Relaxed structures from a DFT study of an O vacancy holding one H in amorphous In-Ga oxide (In:Ga = 1:2)

They can include metastable forms and reference structures, such as a clean host or a free molecule. Learned potentials proposed many of the starting structures, and made any amorphous part.

A periodic cell (Ga48HIn24O107, charge +1), relaxed in HSE06:
180
Lattice="13.1035 0 0 0 13.1035 0 0 0 13.1035" pbc="T T T"
O 3.343 2.848 0.017
In 9.352 10.458 0.01
O 3.186 12.836 0.05
O 5.399 1.267 0.125
O 3.091 9.95 0.059
Ga 4.547 6.163 0.349
O 0.642 8.228 0.378
O 6.477 6.67 0.849
O 0.619 11.23 0.854
Ga 3.516 1.29 1.029
O 8.535 8.912 1.028
O 5.865 9.547 1.032
O 9.528 6.428 1.15
O 10.855 0.892 1.173
O 6.296 3.559 1.17
O 3.573 7.725 1.262
H 8.603 12.659 1.257
In 7.107 1.563 1.394
In 7.861 5.101 1.42
Ga 0.692 3.15 1.542
Ga 11.213 5.329 1.509
O 11.046 10.217 1.452
Ga 4.127 9.491 1.567
O 9.021 11.873 1.628
O 9.865 4.018 1.732
Ga 6.959 8.245 1.743
O 1.795 1.864 2.023
Ga 9.621 2.204 1.962
O 4.349 5.331 2.018
In 10.21 8.233 2.078
Ga 0.452 7.735 2.197
O 11.876 6.937 2.289
In 11.069 12.153 2.344
O 12.903 4.462 2.356
O 4.14 0.88 2.65
O 6.829 12.896 2.552
Ga 5.393 3.873 2.845
O 3.199 10.196 2.946
In 1.261 11.079 2.853
O 1.643 6.557 2.989
Ga 3.534 6.698 3.001
O 0.229 9.266 3.217
O 7.614 7.801 3.369
O 12.717 12.405 3.423
O 6.956 4.971 3.48
O 4.779 8.148 3.491
Ga 8.058 12.004 3.509
Ga 2.797 1.585 3.732
O 6.495 2.438 3.73
O 3.788 3.29 3.7
O 9.555 2.206 3.82
O 2.075 12.672 3.937
Ga 0.426 5.387 4.008
In 5.614 0.503 4.076
O 10.136 8.745 4.107
O 9.804 12.294 4.147
O 7.558 10.419 4.27
In 6.19 6.728 4.499
Ga 4.248 9.621 4.51
O 4.24 5.988 4.666
O 4.932 11.431 4.739
O 1.306 1.823 4.835
In 8.051 3.493 4.807
Ga 8.404 8.819 4.823
Ga 0.413 0.128 4.889
In 12.071 8.904 4.854
O 12.394 4.06 5
O 12.821 6.833 4.985
Ga 3.587 4.362 5.179
O 1.756 4.653 5.213
O 3.988 0.936 5.349
O 9.745 5.161 5.265
O 7.2 12.841 5.337
In 10.194 1.056 5.379
O 2.803 9.859 5.685
O 11.692 10.855 5.665
In 3.076 12.039 5.652
Ga 0.719 3.226 5.812
Ga 6.46 11.024 5.756
Ga 9.965 11.284 5.816
O 7.662 7.429 5.92
O 5.661 9.238 5.897
O 12.155 0.956 5.986
Ga 11.311 4.862 6.22
O 8.716 2.15 6.446
O 8.92 9.926 6.437
O 1.042 12.265 6.372
O 7.333 4.746 6.513
Ga 8.696 6.004 6.49
O 4.501 3.649 6.559
Ga 0.381 7.115 6.711
Ga 4.552 1.85 6.831
O 12.846 8.813 6.795
O 9.511 12.72 6.862
Ga 7.725 0.432 7.093
O 2.152 7.444 7.187
O 5.157 6.522 7.342
Ga 2.673 9.249 7.38
In 12.94 10.875 7.353
O 12.562 5.725 7.457
Ga 5.824 8.3 7.455
O 6.064 1.183 7.62
O 0.487 2.862 7.594
O 6.788 11.391 7.596
O 3.681 11.969 7.601
O 10.7 3.881 7.651
Ga 12.713 1.26 7.773
Ga 6.261 5.083 7.96
Ga 3.397 6.332 7.95
O 9.665 6.315 7.999
O 2.49 4.768 8.127
O 3.242 1.628 8.153
Ga 9.56 2.5 8.197
Ga 8.348 10.232 8.222
O 4.233 8.954 8.364
O 7.199 8.788 8.546
O 1.505 10.144 8.505
O 11.078 1.387 8.568
Ga 2.619 13.074 8.668
O 8.378 1.149 8.847
O 0.727 0.148 8.851
In 0.511 4.582 8.896
O 5.634 3.773 9.012
O 11.723 11.339 9.005
In 5.147 11.402 9.008
O 9.804 9.186 9.131
In 3.618 3.353 9.226
Ga 10.424 4.998 9.2
O 7.109 6.058 9.334
In 8.679 7.49 9.43
O 8.742 11.535 9.509
In 6.527 1.924 9.623
In 10.325 12.898 9.573
O 9.123 3.714 9.66
O 3.684 6.616 9.754
O 11.973 4.181 10.123
Ga 11.088 9.985 10.101
O 3.48 12.268 10.094
O 0.689 6.302 10.278
Ga 4.178 8.432 10.279
Ga 1.194 9.811 10.252
O 6.187 12.915 10.373
O 5.236 9.983 10.53
O 2.13 4.022 10.621
O 10.306 6.389 10.595
Ga 0.458 0.021 10.723
O 12.651 9.054 10.716
O 4.612 2.211 10.775
Ga 2.387 5.902 10.87
Ga 7.806 12.268 10.922
O 2.429 8.681 10.978
O 11.859 0.412 11.182
O 1.801 1.141 11.16
In 6.57 6.062 11.31
O 1.026 11.381 11.285
In 12.23 6.978 11.426
O 9.216 0.206 11.508
In 4.393 0.282 11.528
O 7.13 2.678 11.537
Ga 8.737 3.511 11.454
O 8.004 7.775 11.505
O 5.15 7.639 11.748
O 10.872 10.791 11.769
Ga 1.958 2.737 11.941
Ga 11.914 3.796 11.91
O 5.111 4.889 12.141
In 6.428 9.282 12.074
O 10.357 2.796 12.155
O 7.611 10.96 12.164
O 8.34 5.144 12.272
Ga 10.623 0.95 12.423
Ga 5.351 3.059 12.438
Ga 9.443 6.858 12.376
O 2.738 6.323 12.571
O 10.9 8.097 12.647
O 0.304 3.059 12.829
O 11.804 5.365 12.83
Ga 2.42 8.164 12.859
Ga 2.079 11.449 12.859
In 12.395 9.849 12.957

A periodic cell (Ga48HIn24O107, charge +1), relaxed in r2SCAN:
180
Lattice="13.1035 0 0 0 13.1035 0 0 0 13.1035" pbc="T T T"
O 3.117 9.918 0.047
In 9.279 10.495 0.205
O 3.111 12.78 0.165
Ga 4.562 6.124 0.271
O 0.688 8.267 0.45
H 8.707 1.776 0.909
O 0.555 11.226 0.878
O 6.458 6.57 0.957
O 8.524 8.717 1.047
Ga 3.235 1.274 1.059
In 7.04 1.288 1.095
O 6.168 3.312 1.139
O 9.733 6.111 1.09
O 5.908 9.467 1.085
O 10.884 0.861 1.188
In 7.757 4.963 1.176
O 3.645 7.673 1.229
Ga 11.664 5.363 1.463
O 11.036 10.132 1.521
Ga 0.331 3.082 1.62
O 11.509 3.473 1.648
Ga 4.145 9.464 1.569
O 8.998 11.914 1.681
O 4.314 5.203 1.934
Ga 6.942 8.14 1.861
O 1.628 1.831 2.037
In 10.266 8.083 2.017
Ga 10.049 2.46 2.102
O 0.4 4.776 2.325
O 12.018 6.984 2.321
Ga 0.572 7.85 2.29
In 10.989 12.149 2.386
O 8.748 3.83 2.514
O 4.283 1.42 2.557
Ga 4.968 3.505 2.649
O 6.825 13.069 2.661
Ga 3.625 6.652 2.944
O 3.149 10.243 2.883
In 1.216 11.167 2.869
O 1.803 6.838 3.228
O 0.228 9.359 3.296
Ga 8.089 11.899 3.289
O 7.509 7.64 3.517
O 4.724 8.218 3.48
O 12.689 12.466 3.461
Ga 2.693 1.649 3.73
O 9.736 1.974 3.831
O 3.462 3.398 3.788
O 6.323 2.872 3.937
O 2.152 12.799 3.872
Ga 0.612 5.487 4.053
O 10.125 8.66 4.074
In 5.734 0.806 4.162
O 7.527 10.398 4.239
O 9.735 12.217 4.225
Ga 4.13 9.679 4.46
In 8.297 3.476 4.631
O 4.384 5.925 4.568
O 4.915 11.394 4.726
Ga 8.439 8.792 4.836
Ga 0.394 0.165 4.93
O 1.276 1.852 4.923
O 12.469 4.102 4.947
In 5.986 7.134 4.919
In 12.045 8.914 4.887
O 12.814 6.849 5.028
O 9.77 5.145 5.231
O 4.014 1.024 5.326
Ga 3.624 4.43 5.277
O 1.804 4.804 5.433
O 7.118 12.898 5.429
In 10.226 0.92 5.461
In 3.11 12.108 5.628
O 2.753 9.905 5.686
O 11.669 10.872 5.699
Ga 6.457 11.056 5.716
Ga 0.753 3.308 5.859
O 5.628 9.107 5.907
Ga 9.921 11.248 5.851
O 12.17 0.901 6.085
O 7.757 7.491 6.073
Ga 11.364 4.888 6.174
O 7.302 4.769 6.324
O 1.085 12.24 6.332
O 8.736 2.137 6.407
O 8.884 9.893 6.449
Ga 8.708 5.967 6.485
O 4.586 3.721 6.65
Ga 0.379 7.142 6.753
Ga 4.541 1.879 6.867
O 12.828 8.835 6.851
O 9.479 12.659 6.966
Ga 7.716 0.478 7.104
O 2.159 7.494 7.214
O 5.13 6.567 7.255
Ga 2.66 9.306 7.391
In 12.919 10.913 7.386
O 12.569 5.726 7.473
O 6.046 1.217 7.649
O 0.51 2.876 7.629
O 10.738 3.864 7.592
Ga 5.816 8.352 7.594
O 6.73 11.278 7.581
O 3.717 12.009 7.581
Ga 12.71 1.295 7.838
Ga 6.184 4.973 7.772
O 9.72 6.281 7.974
Ga 3.387 6.361 7.958
O 3.206 1.642 8.149
Ga 9.562 2.513 8.153
O 2.525 4.779 8.155
Ga 8.328 10.226 8.244
O 4.22 9.037 8.416
O 1.508 10.202 8.53
O 11.066 1.42 8.603
Ga 2.604 13.055 8.649
O 7.175 8.814 8.691
O 8.376 1.159 8.836
O 0.716 0.137 8.868
In 0.521 4.577 8.912
In 5.13 11.324 9.037
O 5.675 3.823 9.087
O 7.09 6.065 9.113
O 9.815 9.175 9.115
O 11.704 11.36 9.06
Ga 10.471 4.965 9.168
In 3.634 3.361 9.262
In 8.709 7.455 9.399
O 8.707 11.51 9.541
O 9.11 3.719 9.601
In 10.268 12.917 9.571
In 6.502 1.863 9.654
O 3.74 6.622 9.756
O 11.973 4.142 10.123
O 3.408 12.167 10.077
O 0.725 6.352 10.171
Ga 11.026 10.017 10.155
Ga 1.172 9.814 10.268
Ga 4.169 8.43 10.352
O 6.151 12.844 10.361
O 2.11 4.021 10.634
O 10.318 6.342 10.588
O 5.232 9.938 10.637
O 4.583 2.156 10.743
O 12.621 9.066 10.738
Ga 0.447 0.013 10.758
Ga 2.38 5.912 10.839
O 2.397 8.649 10.983
Ga 7.77 12.21 10.974
In 6.509 5.923 11.063
O 11.841 0.414 11.196
O 1.853 1.099 11.185
O 1.002 11.367 11.318
Ga 8.742 3.417 11.38
In 12.249 6.983 11.357
In 4.255 0.212 11.513
O 9.166 0.227 11.503
O 7.999 7.637 11.479
O 7.136 2.587 11.558
O 5.17 7.523 11.783
O 10.779 10.759 11.842
Ga 11.928 3.749 11.929
Ga 1.911 2.738 11.959
O 5.138 4.808 12.111
In 6.503 9.147 12.112
O 10.332 2.79 12.164
O 8.285 5.061 12.178
O 7.587 10.896 12.212
Ga 5.284 2.955 12.427
Ga 9.473 6.766 12.369
Ga 10.597 0.909 12.469
O 2.734 6.298 12.546
O 12.066 5.387 12.744
O 10.91 8.024 12.683
O 0.282 2.954 12.812
Ga 2.421 8.135 12.874
Ga 2.028 11.381 12.908
In 12.336 9.816 12.99
O 5.374 1.074 13.057
O 3.35 2.787 13.1

A periodic cell (Ga48HIn24O107, charge +1), relaxed in HSE06:
180
Lattice="13.1035 0 0 0 13.1035 0 0 0 13.1035" pbc="T T T"
O 3.135 9.921 0.056
O 3.111 12.799 0.143
In 9.283 10.484 0.202
Ga 4.552 6.115 0.281
O 0.704 8.284 0.467
H 8.685 1.745 0.857
O 0.577 11.214 0.871
O 6.477 6.55 0.955
O 8.552 8.712 1.048
Ga 3.232 1.278 1.062
In 7.029 1.302 1.12
O 6.169 3.314 1.147
O 9.741 6.117 1.102
O 5.915 9.451 1.07
O 10.843 0.853 1.184
In 7.775 4.953 1.175
O 3.655 7.669 1.224
Ga 11.671 5.367 1.456
O 11.044 10.135 1.52
Ga 0.345 3.097 1.61
O 11.523 3.473 1.64
Ga 4.155 9.454 1.58
O 8.997 11.873 1.692
Ga 6.964 8.129 1.829
O 4.32 5.21 1.945
O 1.633 1.842 2.037
In 10.28 8.088 2.025
Ga 10.075 2.46 2.111
O 0.391 4.782 2.327
O 12.022 6.991 2.308
Ga 0.575 7.856 2.299
In 10.977 12.144 2.388
O 8.748 3.802 2.497
O 4.28 1.398 2.558
Ga 4.981 3.512 2.65
O 6.841 13.091 2.685
Ga 3.627 6.658 2.949
O 3.149 10.249 2.877
In 1.214 11.164 2.862
O 1.807 6.834 3.217
O 0.233 9.362 3.306
Ga 8.087 11.896 3.291
O 7.489 7.676 3.505
O 4.698 8.228 3.474
O 12.679 12.456 3.451
Ga 2.7 1.639 3.733
O 9.768 1.997 3.843
O 3.486 3.383 3.781
O 6.343 2.874 3.935
O 2.138 12.786 3.882
Ga 0.615 5.491 4.051
O 10.127 8.657 4.073
In 5.734 0.822 4.17
O 9.729 12.229 4.224
O 7.534 10.418 4.273
Ga 4.108 9.68 4.464
In 8.314 3.475 4.627
O 4.402 5.931 4.569
O 4.895 11.38 4.748
Ga 8.441 8.796 4.836
Ga 0.391 0.156 4.921
O 1.279 1.843 4.919
In 5.984 7.161 4.901
In 12.04 8.924 4.882
O 12.476 4.108 4.953
O 12.826 6.861 5.011
O 9.766 5.125 5.242
O 4.016 1.01 5.325
Ga 3.633 4.43 5.261
O 1.811 4.789 5.406
In 10.238 0.922 5.456
O 7.083 12.909 5.458
In 3.094 12.103 5.641
O 2.746 9.907 5.698
O 11.641 10.861 5.712
Ga 6.438 11.068 5.727
Ga 0.761 3.302 5.848
O 5.605 9.073 5.896
Ga 9.899 11.257 5.854
O 7.768 7.473 6.034
O 12.173 0.908 6.076
Ga 11.364 4.87 6.178
O 1.06 12.222 6.321
O 8.753 2.151 6.395
O 7.316 4.758 6.374
Ga 8.708 5.962 6.489
O 8.889 9.89 6.461
O 4.552 3.704 6.634
Ga 0.376 7.143 6.734
O 12.827 8.834 6.829
Ga 4.53 1.878 6.866
O 9.46 12.684 6.939
Ga 7.724 0.55 7.081
O 2.152 7.483 7.208
O 5.136 6.562 7.298
Ga 2.638 9.294 7.393
In 12.907 10.9 7.379
O 12.57 5.731 7.458
O 6.036 1.215 7.65
O 0.499 2.885 7.617
O 10.743 3.866 7.601
Ga 5.788 8.369 7.595
O 6.67 11.182 7.588
O 3.685 12.02 7.594
Ga 12.711 1.299 7.83
Ga 6.213 5.001 7.821
O 9.71 6.278 7.983
Ga 3.385 6.364 7.968
O 3.204 1.65 8.156
Ga 9.574 2.517 8.162
O 2.516 4.789 8.171
Ga 8.307 10.198 8.248
O 4.195 9.027 8.414
O 1.48 10.178 8.529
O 11.063 1.401 8.592
O 7.18 8.761 8.674
Ga 2.6 13.077 8.67
O 8.365 1.19 8.821
O 0.713 0.148 8.868
In 0.518 4.589 8.899
In 5.11 11.344 9.037
O 5.653 3.801 9.057
O 11.689 11.343 9.051
Ga 10.473 4.97 9.172
O 7.112 6.028 9.186
O 9.788 9.17 9.16
In 3.629 3.366 9.254
In 8.707 7.439 9.417
O 8.692 11.527 9.499
In 6.493 1.87 9.644
O 9.135 3.717 9.609
In 10.272 12.905 9.562
O 3.715 6.635 9.764
O 11.984 4.154 10.119
O 3.424 12.2 10.086
O 0.715 6.343 10.186
Ga 11.028 10.008 10.164
Ga 1.167 9.816 10.273
Ga 4.159 8.43 10.351
O 6.155 12.847 10.358
O 2.125 4.025 10.635
O 10.319 6.344 10.595
O 5.234 9.935 10.608
O 4.583 2.163 10.742
O 12.622 9.066 10.746
Ga 0.444 0.016 10.76
Ga 2.373 5.91 10.844
O 2.398 8.667 10.996
Ga 7.775 12.205 10.952
In 6.533 5.951 11.129
O 11.838 0.397 11.201
O 1.833 1.113 11.174
O 1.02 11.375 11.313
Ga 8.745 3.422 11.377
In 12.242 6.979 11.352
In 4.277 0.23 11.518
O 9.177 0.214 11.472
O 7.131 2.613 11.528
O 8.005 7.64 11.503
O 5.177 7.538 11.776
Ga 11.933 3.752 11.923
O 10.783 10.736 11.855
Ga 1.92 2.741 11.952
O 5.153 4.815 12.128
In 6.488 9.166 12.093
O 10.339 2.788 12.152
O 8.304 5.057 12.197
O 7.612 10.88 12.182
Ga 5.294 2.957 12.419
Ga 9.486 6.774 12.385
Ga 10.586 0.91 12.457
O 2.74 6.31 12.543
O 12.056 5.388 12.738
O 10.93 8.015 12.685
O 0.296 2.977 12.807
Ga 2.428 8.144 12.88
Ga 2.047 11.38 12.902
In 12.341 9.809 13.003
O 5.399 1.083 13.05
O 3.355 2.775 13.093
